Relaxed structures from a DFT study of an As vacancy near the interface of Al2O3 on cation-terminated In0.5Ga0.5As(001)

They can include metastable forms and reference structures, such as a clean host or a free molecule. Learned potentials proposed many of the starting structures, and made any amorphous part.

A periodic cell (Al58As47Ga28H2In28O98, charge +3), relaxed in r2SCAN:
261
Lattice="11.849 0 0 0 11.7451 0 0.4268 0.5867 31.418" pbc="T T T"
In 0.521 0.163 0.026
Ga 9.116 3.232 0.033
In 6.521 5.728 0.048
O 7.892 10.653 0.143
Ga 2.666 3.342 0.197
In 11.453 6.642 0.266
In 6.119 0.054 0.463
Ga 2.955 9.181 0.867
Ga 8.908 9.277 0.857
As 4.405 4.761 1.511
As 7.623 1.914 1.555
As 10.25 4.773 1.651
As 1.71 1.694 1.81
As 1.565 7.492 1.837
As 7.453 7.633 1.943
As 10.561 10.752 1.851
As 4.474 10.617 2.061
Ga 9.319 0.744 2.866
In 0.106 3.302 3.056
In 5.915 3.285 3.083
Ga 3.168 6.128 3.167
Ga 8.855 6.105 3.229
In 0.14 9.159 3.33
Ga 3.045 0.374 3.356
In 6.142 9.314 3.683
As 1.786 4.609 4.602
As 10.345 7.552 4.642
As 4.558 1.714 4.712
As 10.386 1.883 4.696
As 7.548 4.611 4.679
As 4.388 7.635 4.722
As 1.773 10.529 4.79
In 6.176 11.567 5.76
In 11.929 0.257 6.094
Ga 3.099 3.127 6.132
In 0.142 6.041 6.082
In 5.949 6.078 6.124
Ga 8.898 3.167 6.171
Ga 3.049 9.005 6.266
Ga 9.196 8.697 6.43
As 7.557 1.493 7.434
As 1.694 1.688 7.592
As 4.403 4.6 7.621
As 10.349 4.611 7.574
As 1.656 7.512 7.64
As 4.48 10.523 7.565
As 10.329 10.512 7.579
As 7.546 7.475 7.693
Ga 3.078 0.207 9.039
In 6.018 3.024 8.966
Ga 8.933 0.206 9.057
In 11.937 3.145 9.069
Ga 9.008 6.025 9.099
Ga 3.039 6.05 9.088
In 11.903 8.994 9.086
In 5.977 9.052 9.112
As 4.417 1.662 10.529
As 10.337 1.658 10.512
As 7.618 4.526 10.46
As 4.409 7.51 10.53
As 1.676 10.484 10.487
As 1.663 4.619 10.555
As 10.332 7.513 10.571
As 7.609 10.486 10.551
Ga 2.993 8.963 11.948
In 6.051 0.244 12.035
Ga 3.044 3.144 11.983
Ga 9.001 3.15 11.993
In 6.089 6.055 11.957
Ga 8.948 8.987 12.02
In 11.943 11.933 12.012
In 11.947 6.072 12.089
As 4.372 10.441 13.321
As 4.488 4.582 13.39
As 10.305 10.46 13.438
As 1.649 1.734 13.459
As 7.64 1.76 13.476
As 10.329 4.602 13.532
As 7.601 7.534 13.505
As 1.663 7.592 13.537
Ga 3.17 6.077 14.832
Ga 3.044 11.905 14.772
In 5.946 9.07 14.892
Ga 8.992 11.985 14.908
In 6.01 3.173 15.013
In 11.761 8.954 15.046
In 11.815 3.053 15.075
Ga 9.003 6.087 15.058
As 1.985 4.39 16.19
As 1.578 10.604 16.225
As 4.593 1.342 16.269
As 7.395 10.748 16.263
As 4.457 7.511 16.403
As 7.669 4.532 16.522
As 10.377 1.452 16.567
As 10.325 7.477 16.634
Ga 2.878 9.026 17.537
Ga 8.747 9.14 17.511
Ga 3.191 2.681 17.666
In 6.469 6.462 17.786
Ga 8.912 2.797 18.018
In 0.539 0.36 18.125
In 1.647 5.78 18.242
O 1.491 7.846 18.183
In 6.135 0.38 18.37
O 7.374 8.199 18.413
O 1.65 2.111 18.605
O 7.867 1.507 18.946
O 4.354 3.378 18.93
H 9.676 3.708 19.005
O 3.065 10.062 18.982
O 8.735 10.227 19.102
O 3.368 6.038 19.522
O 4.361 0.778 19.592
Al 0.914 8.412 19.727
O 5.832 10.375 19.722
O 0.806 4.667 19.791
Al 4.635 4.851 19.804
O 6.064 5.897 19.78
Al 7.26 9.344 19.791
O 11.283 9.303 19.814
O 11.683 11.745 20.019
Al 1.192 2.96 20.103
Al 10.145 10.719 20.146
Al 4.09 10.837 20.138
Al 4.423 2.279 20.627
O 11.888 7.122 20.66
Al 8.034 1.527 20.78
O 11.491 2.551 20.811
O 6.308 2.269 20.906
O 2.288 8.375 20.868
Al 3.141 6.889 21.048
O 9.598 0.568 21.117
O 2.647 2.962 21.1
O 7.206 8.26 21.216
Al 0.486 5.575 21.268
O 4.777 4.076 21.385
Al 6.241 6.754 21.366
O 8.593 3.157 21.509
Al 10.895 8.464 21.459
O 9.504 9.692 21.491
Al 11.442 0.899 21.668
O 3.231 10.668 21.776
Al 10.322 3.342 21.943
Al 6.773 3.73 21.941
O 7.369 11.977 21.941
O 2.168 5.703 21.978
O 4.599 6.974 21.973
O 4.342 1.225 22.191
O 10.956 4.987 22.203
O 1.278 0.974 22.394
O 6.961 5.487 22.368
Al 2.165 9.319 22.4
Al 3.097 4.12 22.455
O 9.838 7.475 22.506
O 0.338 9.176 22.498
Al 8.429 8.644 22.564
Al 6.013 1.116 22.661
Al 8.998 11.526 22.827
Al 2.896 12.127 22.838
O 10.873 11.513 23.06
O 11.042 2.373 23.241
O 6.544 2.739 23.381
Al 10.277 6.093 23.493
O 1.619 3.808 23.601
O 2.877 8.139 23.574
O 4.181 4.796 23.71
O 8.536 10.035 23.739
Al 1.081 2.111 23.802
Al 3.81 6.602 23.841
Al 11.851 10.321 23.842
O 7.584 7.751 23.879
O 8.856 1.227 23.957
O 1.844 10.403 24.038
Al 7.267 6.047 24.07
O 8.958 5.237 24.246
O 6.194 0.508 24.411
O 2.826 1.343 24.363
O 11.765 6.421 24.42
Al 7.358 1.826 24.635
Al 1.191 5.166 24.732
O 5.301 6.856 24.735
Al 10.336 1.726 24.899
Al 2.43 9.024 25.056
Al 8.183 8.994 25.15
O 12.115 1.497 25.235
Al 5.064 4.667 25.25
O 2.639 6.007 25.245
O 11.048 9.622 25.24
O 6.817 4.825 25.262
O 6.373 9.596 25.431
O 9.491 7.628 25.561
Al 8.561 4.194 25.715
Al 11.422 7.835 25.699
O 10.262 3.411 25.778
Al 3.716 1.498 25.894
Al 5.421 8.201 25.901
Al 6.1 11.271 25.888
O 4.652 3.056 25.981
O 7.853 2.577 26.098
O 1.271 8.375 26.188
O 3.748 8.796 26.185
O 9.77 0.557 26.287
O 1.058 4.358 26.312
O 4.592 11.847 26.572
O 8.616 9.754 26.735
Al 10.304 10.565 26.713
Al 0.758 1.104 26.847
O 4.549 5.399 26.901
Al 2.642 5.155 27.024
O 11.165 6.629 27.046
O 2.414 1.535 27.133
Al 11.436 3.726 27.091
Al 9.399 6.707 27.061
O 6.602 7.514 27.09
O 12.112 11.231 27.069
O 6.968 12.107 27.233
O 8.753 5.093 27.258
Al 8.481 1.331 27.383
Al 2.624 8.154 27.575
Al 4.878 3.708 27.747
O 11.579 2.134 27.884
O 1.946 6.512 27.974
Al 5.62 6.375 28.124
Al 7.652 8.88 28.059
O 3.121 3.861 28.221
O 10.838 9.509 28.238
Al 12.136 6.274 28.439
O 4.194 7.616 28.39
Al 5.429 12.156 28.369
O 4.933 2.142 28.494
O 6.287 4.662 28.479
O 8.887 7.508 28.483
O 6.082 9.76 28.457
O 8.84 2.723 28.571
Al 12.236 10.467 28.62
Al 8.033 4.281 28.718
O 11.766 4.564 28.689
O 1.983 9.576 28.69
Al 3.104 2 28.758
O 9.255 12.099 28.832
Al 10.563 1.479 29.227
O 3.723 11.953 29.176
Al 5.21 8.611 29.428
Al 10.007 8.518 29.477
O 8.451 9.541 29.557
O 11.478 7.258 29.681
O 11.774 11.83 29.729
O 6.197 7.163 29.76
Al 3.043 10.512 29.774
Al 8.091 11.206 29.791
O 6.529 12.067 29.848
O 1.753 2.2 29.934
Al 0.653 3.598 30.006
O 8.34 4.854 30.429
O 10.912 2.744 30.574
O 4.199 9.414 30.596
H 4.173 3.313 30.681
O 1.49 4.701 31.088
O 10.407 8.788 31.234
O 2.172 10.807 31.282

A periodic cell (Al58As47Ga28H2In28O98, charge +3), relaxed in r2SCAN:
261
Lattice="11.849 0 0 0 11.7451 0 0.4268 0.5867 31.418" pbc="T T T"
Ga 9.126 3.205 0.046
In 6.487 5.44 0.037
In 5.707 0.312 0.174
In 11.74 6.14 0.211
Ga 2.592 3.273 0.307
O 7.534 10.804 0.277
Ga 9.042 8.891 0.551
Ga 2.898 9.176 0.842
As 7.306 2.044 1.342
Ga 8.53 11.766 1.529
As 4.318 4.686 1.579
As 10.496 10.531 1.594
As 10.276 4.582 1.737
As 7.49 7.354 1.678
As 1.565 1.627 1.85
As 1.555 7.446 1.828
As 4.401 10.7 2.007
In 5.616 8.595 2.927
In 5.832 3.287 3.221
Ga 3.013 6.039 3.23
Ga 8.83 5.967 3.214
In 11.694 2.979 3.295
In 11.859 9.053 3.317
Ga 2.875 0.281 3.408
As 9.998 1.512 4.6
As 1.587 4.536 4.613
As 4.325 1.762 4.723
As 7.535 4.562 4.735
As 10.221 7.51 4.658
As 4.265 7.515 4.811
As 1.56 10.521 4.805
In 11.755 0.36 6.125
Ga 9.024 3.105 6.137
In 11.915 6.048 6.144
Ga 2.931 3.206 6.217
In 5.97 6.044 6.199
Ga 2.916 9.057 6.23
In 5.724 0.5 6.485
Ga 9.207 8.687 6.528
As 1.605 1.685 7.642
As 10.296 4.615 7.634
As 7.637 1.704 7.686
As 4.348 4.619 7.662
As 1.609 7.545 7.654
As 7.509 7.503 7.736
As 4.34 10.444 7.693
As 10.297 10.513 7.655
Ga 2.969 0.243 9.14
In 11.891 3.163 9.147
Ga 3 6.094 9.124
Ga 8.917 0.175 9.189
In 5.966 3.173 9.159
Ga 8.969 6.044 9.161
In 5.961 9.04 9.223
In 11.884 9.013 9.163
As 4.36 1.696 10.584
As 10.306 1.669 10.597
As 7.58 4.636 10.607
As 1.624 4.67 10.581
As 4.365 7.518 10.605
As 10.302 7.529 10.613
As 1.616 10.516 10.584
As 7.567 10.495 10.646
Ga 2.998 3.207 12.017
Ga 2.971 9.007 12.009
In 11.9 0.229 12.123
In 6.004 0.291 12.087
Ga 8.967 3.178 12.056
In 6.013 6.113 12.126
In 11.919 6.108 12.137
Ga 8.937 8.991 12.079
As 4.362 10.477 13.377
As 1.629 1.805 13.493
As 7.602 1.789 13.524
As 4.382 4.62 13.505
As 10.286 10.449 13.519
As 10.333 4.604 13.567
As 1.639 7.627 13.576
As 7.625 7.559 13.606
Ga 3.052 12.01 14.756
Ga 3.041 6.11 14.949
In 5.969 9.131 14.922
Ga 8.98 12.019 14.91
In 5.947 3.184 15.043
In 11.92 3.203 15.136
Ga 9.001 6.039 15.086
In 11.79 8.981 15.102
As 1.595 10.7 16.205
As 4.483 1.45 16.337
As 7.45 10.76 16.315
As 4.488 7.55 16.388
As 10.364 1.56 16.503
As 7.631 4.535 16.538
As 1.761 4.708 16.492
As 10.36 7.423 16.694
Ga 2.904 9.064 17.401
Ga 8.761 9.121 17.509
Ga 3.081 2.918 17.623
In 6.431 6.463 17.791
In 0.449 0.493 18.022
Ga 8.89 2.826 17.998
O 1.523 8.02 18.137
In 6.098 0.406 18.286
In 0.491 6.208 18.295
O 7.378 8.183 18.401
O 1.633 2.139 18.581
O 7.865 1.509 18.921
O 4.36 3.358 18.922
H 9.672 3.718 18.998
O 2.82 10.051 19.066
O 8.761 10.186 19.125
O 3.416 6.064 19.484
O 4.353 0.734 19.589
Al 1.359 9.007 19.572
O 5.741 10.281 19.667
O 0.772 4.659 19.752
Al 4.614 4.869 19.76
O 6.113 5.851 19.785
Al 7.233 9.329 19.761
O 11.506 9.361 19.814
O 11.692 11.781 19.951
Al 1.185 2.987 20.061
Al 10.212 10.672 20.116
Al 4.051 10.819 20.122
O 11.835 7.001 20.472
Al 4.405 2.283 20.555
Al 8.057 1.509 20.737
O 11.502 2.534 20.811
O 6.314 2.234 20.894
O 2.302 8.36 20.927
Al 3.152 6.862 20.963
O 9.617 0.531 21.109
O 2.64 2.974 21.073
Al 0.529 5.555 21.232
O 7.237 8.254 21.208
Al 6.25 6.749 21.339
Al 11.041 8.381 21.329
O 4.805 4.065 21.351
O 9.632 9.598 21.431
O 8.609 3.139 21.484
Al 11.463 0.873 21.604
O 3.221 10.669 21.777
Al 10.339 3.326 21.925
Al 6.756 3.739 21.88
O 7.393 11.971 21.926
O 2.192 5.711 21.982
O 4.604 6.982 21.965
O 4.339 1.255 22.161
O 11.03 4.944 22.213
O 6.998 5.488 22.347
O 1.276 0.97 22.371
Al 3.131 4.118 22.414
Al 2.195 9.296 22.438
O 9.932 7.434 22.475
Al 8.535 8.604 22.498
O 0.378 9.099 22.509
Al 6.026 1.158 22.57
Al 9.023 11.537 22.802
Al 2.905 12.16 22.79
O 10.9 11.501 23.042
O 11.04 2.382 23.258
O 6.57 2.765 23.346
Al 10.364 6.059 23.452
O 1.655 3.794 23.591
O 2.932 8.151 23.607
O 4.226 4.803 23.663
Al 3.859 6.61 23.738
O 8.593 10.013 23.687
Al 1.061 2.114 23.764
Al 11.853 10.274 23.798
O 7.662 7.735 23.869
O 8.87 1.196 23.98
Al 7.404 6.015 24.012
O 1.835 10.388 24.048
O 9.048 5.213 24.237
O 6.184 0.532 24.343
O 2.822 1.353 24.329
O 11.816 6.42 24.425
Al 7.364 1.841 24.589
Al 1.242 5.155 24.694
O 5.306 6.833 24.739
Al 10.355 1.714 24.893
Al 2.458 9.039 25.059
Al 8.266 8.984 25.104
O 12.132 1.51 25.235
Al 5.113 4.778 25.203
O 2.701 5.974 25.217
O 11.072 9.589 25.23
O 6.883 4.86 25.253
O 6.423 9.599 25.472
O 9.518 7.611 25.63
Al 8.598 4.181 25.711
Al 11.485 7.819 25.689
Al 3.7 1.581 25.832
O 10.275 3.387 25.792
Al 6.068 11.297 25.782
Al 5.453 8.185 25.863
O 4.65 3.143 25.952
O 7.854 2.557 26.087
O 1.326 8.373 26.204
O 3.808 8.845 26.165
O 9.804 0.522 26.316
O 1.085 4.385 26.302
O 4.583 11.916 26.517
O 8.689 9.74 26.74
Al 10.387 10.533 26.708
Al 0.775 1.1 26.836
Al 2.713 5.176 26.942
O 4.612 5.474 26.915
O 11.256 6.612 27.041
O 12.163 11.21 27.04
O 2.424 1.594 27.105
Al 11.478 3.698 27.066
Al 9.511 6.675 27.113
O 6.66 7.546 27.112
O 6.93 12.061 27.159
O 8.814 5.085 27.276
Al 8.462 1.244 27.359
Al 2.724 8.208 27.573
Al 4.907 3.772 27.7
O 11.588 2.114 27.888
O 2.124 6.531 27.939
Al 7.82 8.728 27.927
Al 5.665 6.388 28.143
Al 5.397 0.562 28.24
O 3.15 3.912 28.189
O 10.944 9.438 28.248
O 6.35 4.649 28.438
Al 0.465 6.228 28.354
O 4.364 7.824 28.375
O 4.941 2.235 28.49
O 8.886 2.646 28.532
O 9.024 7.56 28.551
Al 0.457 10.457 28.594
Al 3.095 2.084 28.724
Al 8.079 4.212 28.681
O 11.806 4.556 28.66
O 2.074 9.61 28.656
O 9.12 12.007 28.867
O 6.765 9.606 29.025
O 3.743 12.004 29.115
Al 10.464 1.434 29.167
O 11.822 7.238 29.627
Al 10.31 8.376 29.588
Al 5.411 8.588 29.578
Al 3.131 10.538 29.734
O 11.759 11.821 29.662
O 6.435 12.035 29.697
O 6.151 6.994 29.827
Al 7.951 11.004 29.825
O 1.762 2.219 29.923
Al 0.605 3.554 29.978
O 9.079 9.645 30.161
O 8.389 4.801 30.368
O 10.877 2.696 30.547
O 4.313 9.487 30.599
H 4.093 3.224 30.771
O 1.437 4.702 31.068
O 2.191 10.805 31.204
In 0.913 0.719 31.386
O 10.555 8.112 31.408

A periodic cell (Al58As47Ga28H2In28O98, charge +2, net moment 1 μB), relaxed in r2SCAN:
261
Lattice="11.849 0 0 0 11.7451 0 0.4268 0.5867 31.418" pbc="T T T"
In 0.528 0.153 0.029
Ga 9.127 3.22 0.036
In 6.531 5.722 0.058
O 7.894 10.635 0.136
Ga 2.675 3.335 0.206
In 11.449 6.643 0.268
In 6.125 0.044 0.457
Ga 2.971 9.181 0.879
Ga 8.912 9.268 0.865
As 4.405 4.761 1.523
As 7.625 1.908 1.559
As 10.253 4.771 1.657
As 1.706 1.694 1.816
As 1.565 7.497 1.841
As 10.564 10.748 1.855
As 7.454 7.634 1.956
As 4.487 10.62 2.073
Ga 9.324 0.744 2.873
In 0.109 3.305 3.071
In 5.919 3.285 3.096
Ga 3.164 6.135 3.181
Ga 8.857 6.108 3.24
In 0.142 9.16 3.345
Ga 3.047 0.378 3.361
In 6.157 9.331 3.714
As 1.776 4.625 4.621
As 4.55 1.724 4.726
As 10.381 1.888 4.706
As 7.546 4.619 4.692
As 4.388 7.648 4.729
As 10.341 7.561 4.659
As 1.772 10.542 4.799
In 6.163 11.592 5.799
In 0.082 0.27 6.108
In 0.134 6.057 6.118
In 5.949 6.095 6.133
Ga 3.094 3.147 6.152
Ga 8.896 3.177 6.184
Ga 3.051 9.023 6.274
Ga 9.189 8.717 6.442
As 7.557 1.516 7.461
As 1.686 1.71 7.61
As 4.402 4.623 7.635
As 10.333 4.623 7.602
As 4.473 10.533 7.596
As 10.327 10.527 7.591
As 1.658 7.539 7.655
As 7.541 7.496 7.704
In 6.018 3.059 8.991
Ga 3.071 0.237 9.06
Ga 8.934 0.222 9.076
In 11.931 3.164 9.098
Ga 8.99 6.046 9.125
Ga 3.044 6.084 9.107
In 11.91 9.023 9.107
In 5.978 9.068 9.143
As 4.414 1.696 10.544
As 10.334 1.668 10.54
As 7.594 4.565 10.508
As 1.673 10.519 10.518
As 1.66 4.657 10.563
As 4.415 7.527 10.57
As 10.333 7.538 10.576
As 7.621 10.497 10.575
In 6.05 0.271 12.034
Ga 3.041 3.192 11.994
Ga 8.992 3.172 12.009
In 6.054 6.072 12.048
Ga 3 9.004 11.973
Ga 8.962 9.001 12.043
In 11.943 6.108 12.102
In 11.935 11.96 12.058
As 4.39 10.477 13.344
As 1.653 1.788 13.462
As 7.631 1.778 13.489
As 4.414 4.621 13.48
As 10.35 4.604 13.535
As 1.668 7.62 13.55
As 10.321 10.451 13.488
As 7.649 7.533 13.551
Ga 3.076 11.995 14.755
Ga 3.063 6.1 14.947
In 5.988 9.104 14.886
Ga 8.998 12.01 14.9
In 5.985 3.18 15.023
In 11.933 3.188 15.111
Ga 9.024 6.043 15.08
In 11.815 8.976 15.085
As 1.61 10.696 16.207
As 4.504 1.46 16.324
As 7.446 10.749 16.283
As 4.504 7.547 16.381
As 10.375 1.555 16.494
As 7.651 4.533 16.535
As 1.767 4.691 16.48
As 10.386 7.428 16.68
Ga 2.917 9.057 17.415
Ga 8.766 9.118 17.507
Ga 3.083 2.901 17.648
In 6.433 6.446 17.811
In 0.446 0.477 18.042
Ga 8.892 2.803 18.013
O 1.532 8.017 18.141
In 6.093 0.395 18.319
In 0.541 6.19 18.34
O 7.388 8.174 18.392
O 1.629 2.128 18.587
O 7.863 1.489 18.926
O 4.354 3.346 18.935
H 9.674 3.698 19.006
O 2.834 10.034 19.077
O 8.762 10.189 19.104
O 3.372 6.035 19.502
O 4.34 0.72 19.592
Al 1.368 9 19.586
O 5.752 10.281 19.66
O 0.753 4.629 19.772
Al 4.587 4.853 19.788
O 6.078 5.846 19.789
Al 7.244 9.315 19.766
O 11.517 9.352 19.818
O 11.683 11.778 19.962
Al 1.174 2.959 20.084
Al 10.209 10.662 20.128
Al 4.054 10.805 20.148
O 11.824 6.971 20.459
Al 4.402 2.26 20.589
Al 8.037 1.49 20.758
O 11.484 2.517 20.818
O 6.3 2.221 20.891
O 2.289 8.336 20.94
Al 3.122 6.829 20.994
O 9.598 0.504 21.113
O 2.629 2.942 21.089
O 7.218 8.229 21.193
Al 0.49 5.526 21.258
Al 11.031 8.355 21.329
O 4.778 4.04 21.372
Al 6.225 6.731 21.362
O 9.61 9.547 21.392
O 8.593 3.114 21.495
Al 11.449 0.867 21.646
O 3.216 10.632 21.79
Al 10.32 3.305 21.946
Al 6.738 3.707 21.908
O 7.369 11.944 21.928
O 2.154 5.677 21.991
O 4.577 6.946 21.978
O 4.334 1.201 22.172
O 10.989 4.927 22.236
O 1.279 0.942 22.389
Al 3.1 4.095 22.441
O 6.957 5.457 22.355
O 9.928 7.408 22.464
Al 8.525 8.57 22.494
O 0.364 9.071 22.513
Al 2.183 9.262 22.464
Al 6.011 1.1 22.628
Al 9.005 11.519 22.818
Al 2.898 12.111 22.827
O 10.887 11.458 23.027
O 11.039 2.331 23.247
O 6.547 2.714 23.358
Al 10.311 6.051 23.492
O 1.636 3.766 23.609
O 2.911 8.118 23.632
O 4.192 4.769 23.697
O 8.586 9.983 23.664
Al 1.077 2.078 23.795
Al 3.838 6.578 23.803
O 7.634 7.709 23.83
Al 11.836 10.243 23.812
O 8.861 1.192 23.961
Al 7.3 6.01 24.043
O 1.826 10.354 24.057
O 8.98 5.198 24.238
O 6.197 0.485 24.392
O 2.831 1.303 24.361
O 11.787 6.384 24.44
Al 7.355 1.807 24.615
Al 1.217 5.129 24.73
O 5.316 6.827 24.729
Al 10.342 1.703 24.905
Al 2.437 9.003 25.096
Al 8.207 8.963 25.094
O 12.121 1.477 25.238
Al 5.069 4.672 25.244
O 11.055 9.582 25.241
O 6.829 4.805 25.25
O 2.665 5.963 25.253
O 6.388 9.566 25.395
O 9.503 7.591 25.548
Al 8.565 4.169 25.711
Al 11.437 7.796 25.7
O 10.265 3.383 25.787
Al 3.728 1.481 25.883
Al 5.429 8.178 25.887
Al 6.111 11.244 25.867
O 4.658 3.047 25.972
O 7.856 2.549 26.083
O 1.278 8.344 26.219
O 3.762 8.774 26.22
O 9.781 0.53 26.288
O 1.066 4.331 26.316
O 4.605 11.825 26.557
O 8.621 9.726 26.696
Al 10.315 10.534 26.701
Al 0.771 1.077 26.844
O 4.563 5.385 26.91
Al 2.652 5.132 27.02
O 2.427 1.513 27.126
Al 11.446 3.699 27.091
O 11.167 6.603 27.055
Al 9.402 6.684 27.053
O 6.592 7.5 27.094
O 12.126 11.204 27.07
O 6.98 12.075 27.22
O 8.751 5.073 27.254
Al 8.487 1.309 27.375
Al 2.633 8.122 27.601
Al 4.889 3.688 27.74
O 11.591 2.106 27.886
O 1.952 6.479 27.988
Al 7.65 8.868 28.03
Al 5.621 6.358 28.136
O 3.133 3.837 28.219
O 10.836 9.494 28.236
Al 12.139 6.248 28.446
O 4.192 7.585 28.429
O 6.074 9.749 28.439
Al 5.437 12.125 28.354
O 4.946 2.117 28.479
O 6.293 4.644 28.489
O 8.886 7.494 28.467
O 8.839 2.704 28.562
Al 0.391 10.443 28.622
Al 8.039 4.264 28.719
O 11.768 4.538 28.692
O 1.985 9.55 28.71
Al 3.115 1.979 28.75
O 9.26 12.084 28.833
Al 10.574 1.455 29.228
O 3.73 11.93 29.164
Al 5.221 8.6 29.433
Al 10 8.502 29.467
O 8.444 9.528 29.533
O 11.474 7.238 29.682
O 11.78 11.806 29.734
O 6.217 7.156 29.766
Al 3.052 10.496 29.781
Al 8.094 11.19 29.785
O 6.532 12.048 29.841
O 1.764 2.178 29.93
Al 0.665 3.575 30.006
O 8.352 4.839 30.428
O 10.92 2.723 30.575
O 4.217 9.41 30.605
H 4.182 3.298 30.693
O 1.499 4.683 31.083
O 10.398 8.781 31.225
O 2.189 10.805 31.289
